Relaxed structures: P-421c Pd4S(001) on Ia-3 Dy2O3(110)

6 cells of Pd4S(001) on 2 of Dy2O3(110), with [010] along [001]; the film is strained by +2.9% and −3.0% in the plane and +0.6% along its normal. The learned potential PET-MAD placed the film on the substrate, for up to three pairs of terminations. DFT then relaxed up to 6 Å on each side of the interface, with the rest of the substrate held and the rest of the film rigid, and the same atoms of each slab alone.

The interface (80 Dy, 120 O, 120 Pd and 30 S atoms), relaxed in r2SCAN+rVV10:
350
Lattice="6.1025 8.6302 0 -12.205 8.6302 0 0 0 44.8" pbc="T T F"
O 0.855 4.252 6.529
O -2.197 12.883 6.529
O -8.381 10.965 6.59
O 0.773 10.965 6.59
O -2.51 5.915 6.747
Dy -7.895 8.844 6.715
Dy 1.259 8.844 6.715
O -5.561 14.545 6.747
O -6.71 6.97 6.787
O 2.444 6.97 6.787
Dy 1.538 2.22 6.896
Dy -4.55 6.518 6.925
Dy 4.603 6.518 6.925
Dy -1.514 10.85 6.896
O -0.663 1.954 7.099
Dy -1.242 4.162 7.073
O -9.94 8.647 7.138
O -0.786 8.647 7.138
O -3.714 10.584 7.099
Dy -4.293 12.792 7.073
Dy -7.433 5.336 8.24
Dy 1.72 5.336 8.24
O -5.121 5.219 8.517
O -3.91 7.819 8.478
O 5.244 7.819 8.478
O -6.963 9.442 8.539
O 2.191 9.442 8.539
O -8.172 13.849 8.517
Dy -1.712 7.254 8.554
Dy -7.804 11.621 8.63
Dy 1.349 11.621 8.63
Dy -4.764 15.884 8.554
O 2.08 3.1 8.815
O -2.562 3.377 8.775
O -0.466 5.39 8.775
O -0.971 11.73 8.815
O -5.613 12.008 8.775
O -3.517 14.021 8.775
Dy -1.689 1.255 8.88
Dy -4.74 9.885 8.88
O -9.888 8.53 10.191
O -0.734 8.53 10.191
O -7.102 6.427 10.266
O 2.052 6.427 10.266
Dy -4.781 6.618 10.31
Dy 4.372 6.618 10.31
O -0.462 2.306 10.455
Dy -1.512 4.323 10.53
Dy -7.633 8.63 10.542
Dy 1.521 8.63 10.542
O -3.514 10.936 10.455
Dy -4.564 12.954 10.53
O -2.577 6.33 10.593
O -5.628 14.96 10.593
Dy -10.474 10.652 10.758
Dy -1.32 10.652 10.758
O -8.157 10.84 10.758
O 0.997 10.84 10.758
O -5.364 8.703 10.853
O 3.79 8.703 10.853
O -2.576 3.229 12.23
O -5.106 5.572 12.241
Dy -10.483 7.412 12.155
Dy -1.329 7.412 12.155
O -5.628 11.86 12.23
O -8.157 14.202 12.241
O -0.475 5.247 12.319
O -3.526 13.878 12.319
Dy -1.329 1.357 12.396
Dy -7.431 5.672 12.396
Dy 1.722 5.672 12.396
Dy -4.38 9.987 12.396
O 2.054 3.459 12.472
O -0.997 12.089 12.472
Dy -4.774 3.375 12.636
O -8.301 7.831 12.55
O 0.852 7.831 12.55
O -11.353 9.435 12.561
O -2.199 9.435 12.561
Dy -7.825 12.006 12.636
O -5.25 8.624 13.944
O 3.904 8.624 13.944
Dy -1.722 4.454 14.023
O -2.324 6.708 14.033
Dy -4.774 13.084 14.023
O -5.375 15.338 14.033
O -8.427 10.47 14.176
O 0.727 10.47 14.176
Dy 1.526 2.158 14.264
Dy -4.577 6.473 14.264
Dy 4.577 6.473 14.264
Dy -1.526 10.788 14.264
O -0.727 2.476 14.352
O -3.779 11.106 14.352
O -6.83 6.237 14.495
O 2.324 6.237 14.495
Dy -7.431 8.491 14.505
Dy 1.722 8.491 14.505
O -3.904 4.321 14.584
O -6.955 12.951 14.584
Dy -1.329 0.94 15.892
Dy -4.38 9.57 15.892
O 2.199 3.51 15.967
O -0.852 5.114 15.978
O -0.852 12.14 15.967
O -3.904 13.744 15.978
Dy -1.722 7.273 16.133
O -11.208 9.486 16.056
O -2.054 9.486 16.056
Dy -7.825 11.588 16.133
Dy 1.329 11.588 16.133
Dy -4.774 15.904 16.133
O -8.679 7.698 16.209
O 0.475 7.698 16.209
O -4.048 7.374 16.287
O 5.106 7.374 16.287
O -6.577 9.716 16.298
O 2.576 9.716 16.298
Dy -7.825 5.533 16.373
Dy 1.329 5.533 16.373
O -3.779 4.233 17.681
O -6.83 12.863 17.681
O -0.997 2.112 17.77
Dy 1.329 2.297 17.76
O -4.048 10.743 17.77
Dy -1.722 10.927 17.76
O -6.577 6.612 17.912
O 2.576 6.612 17.912
Dy -1.526 4.315 18.001
Dy -7.628 8.63 18.001
Dy 1.526 8.63 18.001
Dy -4.577 12.945 18.001
O -8.679 10.648 18.09
O 0.475 10.648 18.09
Dy -4.38 6.334 18.242
O -2.054 6.518 18.232
Dy -7.431 14.964 18.242
O -5.106 15.148 18.232
O 0.727 4.397 18.321
O -2.324 13.028 18.321
Dy -4.386 3.111 19.634
Dy -7.421 11.732 19.647
O -8.679 7.538 19.718
O 0.469 7.548 19.703
O -11.211 9.882 19.713
O -2.045 9.878 19.718
Dy 1.748 5.678 19.85
O -6.582 9.55 19.807
O 2.572 9.577 19.793
Dy -4.392 9.97 19.846
Dy -1.333 1.372 19.865
Dy -7.415 5.664 19.879
O 5.104 7.799 19.902
O -2.192 3.553 20.027
O -5.239 5.131 20.034
O -4.042 7.761 19.952
O -5.233 12.153 20.004
O -8.295 13.761 20.024
Dy -1.742 7.693 20.096
Dy -4.784 16.323 20.088
O 0.94 4.312 21.441
Dy -7.83 8.729 21.52
Dy 1.333 8.757 21.482
O -8.427 10.972 21.499
O 0.683 10.995 21.498
O -2.152 12.916 21.47
O -2.302 6.206 21.703
Dy -10.671 10.768 21.736
O -5.4 14.853 21.662
Dy -4.606 6.446 21.825
Dy 4.566 6.551 21.756
O -6.844 6.779 21.828
O 2.319 6.803 21.795
Dy -1.565 10.758 21.762
O -0.722 2 21.949
O -3.773 10.465 21.929
Dy -1.283 4.228 21.969
Dy -4.423 12.841 21.98
O -10.008 8.628 22.084
O -0.849 8.625 22.093
O -5.276 4.993 23.259
Dy 1.819 5.226 23.288
O 5.271 8.013 23.264
O 2.363 9.502 23.329
O -5.714 11.829 23.298
O -8.136 13.705 23.328
Dy -1.362 13.83 23.358
O -2.613 3.41 23.509
Dy -1.647 7.264 23.55
O -6.969 9.341 23.526
Dy 1.315 11.584 23.529
Dy -4.873 16.025 23.547
O -3.831 7.785 23.562
Dy -7.819 11.521 23.57
O -3.574 14.233 23.595
O 2.11 3.018 23.701
O -0.351 5.512 23.684
Dy -4.846 9.814 23.709
Dy -1.678 1.326 23.793
O -1.166 11.595 23.857
Pd 1.246 8.738 24.936
Pd 1.235 1.827 25.167
Pd -6.228 7.255 25.258
Pd -2.987 11.49 25.259
Pd -7.817 14.081 25.417
Pd -2.573 4.345 25.451
Pd 0.101 4.381 25.501
Pd -3.576 7.09 25.652
Pd -4.09 13.985 25.659
Pd -7.275 9.748 25.776
Pd 3.798 8.07 25.876
Pd -0.323 11.065 25.868
S -8.26 6.627 26.043
S -0.468 8.076 26.147
S -5.09 11.089 26.186
S 2.32 4.992 26.274
S -0.298 0.703 26.358
S -4.549 3.712 26.429
Pd -9.553 8.439 26.458
Pd -2.262 9.345 26.722
Pd -5.907 15.802 26.869
Pd -8.852 11.714 27.033
Pd -1.113 6.129 27.115
Pd 2.334 10.248 27.105
Pd -1.186 2.65 27.177
Pd 1.66 6.983 27.17
Pd -4.912 8.992 27.179
Pd -6.125 12.873 27.212
Pd -1.723 13.275 27.191
Pd -5.314 5.736 27.268
Pd -7.333 7.475 28.019
Pd 1.07 4.297 28.149
Pd 4.028 5.885 28.117
Pd -11.051 10.012 28.133
Pd -3.816 11.487 28.103
Pd -3.048 4.399 28.184
Pd 0.066 8.912 28.246
Pd -6.979 10.274 28.338
Pd -3.929 14.526 28.308
Pd -3.096 7.288 28.364
Pd 4.325 8.77 28.374
Pd 0.263 11.737 28.377
S -5.243 7.385 29.088
S -6.068 14.494 29.107
S -0.975 4.517 29.177
S 2.187 8.776 29.207
S -9.054 10.269 29.205
S -1.868 11.734 29.233
Pd -0.787 6.722 29.927
Pd -2.068 9.508 29.87
Pd -8.918 12.459 29.937
Pd -0.945 2.303 29.974
Pd -5.068 5.227 30.04
Pd 2.024 6.574 29.954
Pd -9.17 8.074 29.954
Pd -4.85 9.548 29.989
Pd 2.354 10.97 29.997
Pd -6.062 12.357 29.997
Pd -1.775 13.929 29.983
Pd -5.824 16.677 29.976
Pd 0.636 4.362 31.054
Pd -2.432 4.631 31.058
Pd -3.432 7.238 31.054
Pd -6.501 7.508 31.058
Pd 3.688 8.677 31.054
Pd 0.619 8.946 31.058
Pd -7.5 10.115 31.054
Pd -10.569 10.384 31.058
Pd -0.381 11.553 31.054
Pd -3.45 11.823 31.058
Pd -4.449 14.43 31.054
Pd -7.518 14.7 31.058
S -0.393 0.903 31.892
S -4.461 3.78 31.892
S 2.658 5.218 31.892
S -8.53 6.657 31.892
S -1.41 8.095 31.892
S -5.478 10.972 31.892
Pd -1.102 2.891 32.809
Pd -5.171 5.768 32.809
Pd -0.694 6.107 32.808
Pd 1.949 7.206 32.809
Pd -9.239 8.645 32.809
Pd -4.762 8.984 32.808
Pd -2.119 10.083 32.809
Pd 2.358 10.422 32.808
Pd -8.83 11.861 32.808
Pd -6.188 12.96 32.809
Pd -1.711 13.299 32.808
Pd -5.779 16.176 32.808
Pd 1.066 1.639 33.849
Pd -3.002 4.516 33.849
Pd 4.117 5.954 33.849
Pd -7.071 7.393 33.849
Pd 0.049 8.831 33.849
Pd -4.019 11.708 33.849
Pd 1.206 4.484 33.851
Pd -2.863 7.361 33.851
Pd 4.257 8.799 33.851
Pd -6.931 10.238 33.851
Pd 0.188 11.676 33.851
Pd -3.88 14.553 33.851
S -0.898 4.502 34.777
S -4.967 7.379 34.777
S 2.153 8.817 34.777
S -9.035 10.256 34.777
S -1.915 11.694 34.777
S -5.984 14.571 34.777
Pd -1.017 2.31 35.584
Pd -5.085 5.187 35.584
Pd 2.034 6.625 35.584
Pd -0.775 6.697 35.579
Pd -9.153 8.064 35.584
Pd -2.034 9.502 35.584
Pd -4.844 9.573 35.579
Pd 2.276 11.012 35.579
Pd -6.102 12.379 35.584
Pd -8.912 12.45 35.579
Pd -1.792 13.889 35.579
Pd -5.861 16.765 35.579
Pd 0.674 4.368 36.701
Pd -2.467 4.638 36.697
Pd -3.394 7.245 36.701
Pd -6.535 7.514 36.697
Pd 3.725 8.683 36.701
Pd 0.584 8.953 36.697
Pd -7.463 10.121 36.701
Pd -10.603 10.391 36.697
Pd -0.343 11.56 36.701
Pd -3.484 11.829 36.697
Pd -4.411 14.437 36.701
Pd -7.552 14.706 36.697
S -0.393 0.915 37.511
S -4.461 3.792 37.511
S 2.658 5.23 37.511
S -8.53 6.669 37.511
S -1.41 8.107 37.511
S -5.479 10.984 37.511
Pd -1.14 2.905 38.265
Pd -5.208 5.782 38.265
Pd -0.652 6.12 38.256
Pd 1.911 7.22 38.265
Pd -9.277 8.659 38.265
Pd -4.72 8.996 38.256
Pd -2.157 10.097 38.265
Pd 2.399 10.435 38.256
Pd -8.789 11.873 38.256
Pd -6.225 12.974 38.265
Pd -1.669 13.311 38.256
Pd -5.737 16.188 38.256

The strained slab of P-421c Pd4S(001) alone (120 Pd and 30 S atoms), relaxed in r2SCAN+rVV10:
150
Lattice="6.1025 8.6302 0 -12.205 8.6302 0 0 0 25.92" pbc="T T F"
S -0.536 1.492 6.627
Pd 0.424 4.891 6.641
S 2.526 5.817 6.626
S -8.662 7.261 6.615
Pd -3.652 7.751 6.649
S -1.55 8.68 6.629
Pd 3.473 9.179 6.639
Pd -7.736 10.642 6.639
S -5.629 11.553 6.639
Pd -0.621 12.085 6.639
S -4.609 4.351 6.653
Pd -4.654 14.946 6.651
Pd 1.601 2.384 6.794
Pd -2.471 5.246 6.786
Pd 4.672 6.678 6.782
Pd -6.527 8.143 6.796
Pd 0.581 9.584 6.797
Pd -3.487 12.435 6.788
Pd -7.905 5.601 7.949
Pd -3.794 2.699 7.962
Pd -0.776 7.022 7.956
Pd -11.96 8.47 7.959
Pd -4.823 9.909 7.963
Pd -8.902 12.794 7.957
Pd -1.066 3.122 8.147
Pd 1.965 7.433 8.146
Pd -9.22 8.869 8.143
Pd -2.091 10.304 8.149
Pd -5.159 5.99 8.154
Pd -6.161 13.184 8.157
Pd 1.031 4.956 9.244
Pd -3.043 7.838 9.246
Pd 4.071 9.29 9.239
Pd -7.104 10.704 9.236
Pd 0.029 12.129 9.236
Pd -4.064 15.039 9.251
Pd 1.114 2.083 9.386
Pd -2.961 4.967 9.38
Pd 4.164 6.423 9.378
Pd -7.033 7.837 9.385
Pd 0.086 9.261 9.387
Pd -3.964 12.166 9.385
S -0.931 4.53 10.229
S -5.001 7.406 10.233
S 2.121 8.845 10.235
S -9.06 10.284 10.232
S -1.933 11.724 10.229
S -6.019 14.596 10.235
Pd -0.806 6.797 10.857
Pd -4.874 9.675 10.857
Pd 2.248 11.114 10.863
Pd -8.941 12.552 10.855
Pd -1.824 13.99 10.851
Pd -5.894 16.869 10.855
Pd -1.023 2.385 11.077
Pd -5.098 5.259 11.074
Pd 2.027 6.698 11.075
Pd -9.164 8.14 11.08
Pd -2.045 9.579 11.078
Pd -6.11 12.448 11.074
Pd 0.643 4.419 12.084
Pd -2.426 4.689 12.088
Pd -3.425 7.296 12.084
Pd -6.494 7.565 12.088
Pd 3.694 8.734 12.084
Pd 0.625 9.004 12.088
Pd -7.494 10.172 12.084
Pd -10.562 10.442 12.088
Pd -0.374 11.611 12.084
Pd -3.443 11.88 12.088
Pd -4.442 14.488 12.084
Pd -7.511 14.757 12.088
S -0.386 0.961 12.922
S -4.455 3.837 12.922
S 2.665 5.276 12.922
S -8.523 6.714 12.922
S -1.403 8.152 12.922
S -5.472 11.029 12.922
Pd -1.096 2.949 13.839
Pd -5.164 5.825 13.839
Pd -0.687 6.165 13.838
Pd 1.956 7.264 13.839
Pd -9.232 8.702 13.839
Pd -4.755 9.041 13.838
Pd -2.113 10.14 13.839
Pd 2.364 10.48 13.838
Pd -8.824 11.918 13.838
Pd -6.181 13.017 13.839
Pd -1.704 13.357 13.838
Pd -5.772 16.233 13.838
Pd 1.073 1.697 14.879
Pd 1.212 4.542 14.881
Pd -2.996 4.574 14.879
Pd 4.124 6.012 14.879
Pd -2.856 7.418 14.881
Pd -7.064 7.45 14.879
Pd 0.056 8.889 14.879
Pd 4.263 8.857 14.881
Pd -6.924 10.295 14.881
Pd 0.195 11.733 14.881
Pd -4.013 11.765 14.879
Pd -3.873 14.61 14.881
S -0.892 4.56 15.807
S -4.96 7.436 15.807
S 2.159 8.875 15.807
S -9.028 10.313 15.807
S -1.909 11.752 15.807
S -5.977 14.628 15.807
Pd -1.01 2.368 16.614
Pd -5.079 5.245 16.614
Pd 2.041 6.683 16.614
Pd -0.769 6.754 16.609
Pd -9.147 8.121 16.614
Pd -4.837 9.631 16.609
Pd -2.027 9.56 16.614
Pd 2.283 11.069 16.609
Pd -6.096 12.437 16.614
Pd -8.905 12.508 16.609
Pd -1.786 13.946 16.609
Pd -5.854 16.823 16.609
Pd 0.681 4.426 17.732
Pd -2.46 4.695 17.728
Pd -3.388 7.302 17.732
Pd -6.529 7.572 17.728
Pd 3.732 8.741 17.732
Pd 0.591 9.01 17.728
Pd -7.456 10.179 17.732
Pd -10.597 10.449 17.728
Pd -0.336 11.617 17.732
Pd -3.477 11.887 17.728
Pd -4.405 14.494 17.732
Pd -7.546 14.764 17.728
S -0.386 0.973 18.541
S -4.455 3.849 18.541
S 2.665 5.288 18.541
S -8.523 6.726 18.541
S -1.404 8.165 18.541
S -5.472 11.041 18.541
Pd -1.134 2.963 19.295
Pd -5.202 5.84 19.295
Pd -0.645 6.177 19.286
Pd 1.918 7.278 19.295
Pd -9.27 8.716 19.295
Pd -4.714 9.054 19.286
Pd -2.151 10.155 19.295
Pd 2.406 10.492 19.286
Pd -8.782 11.931 19.286
Pd -6.219 13.031 19.295
Pd -1.662 13.369 19.286
Pd -5.731 16.246 19.286
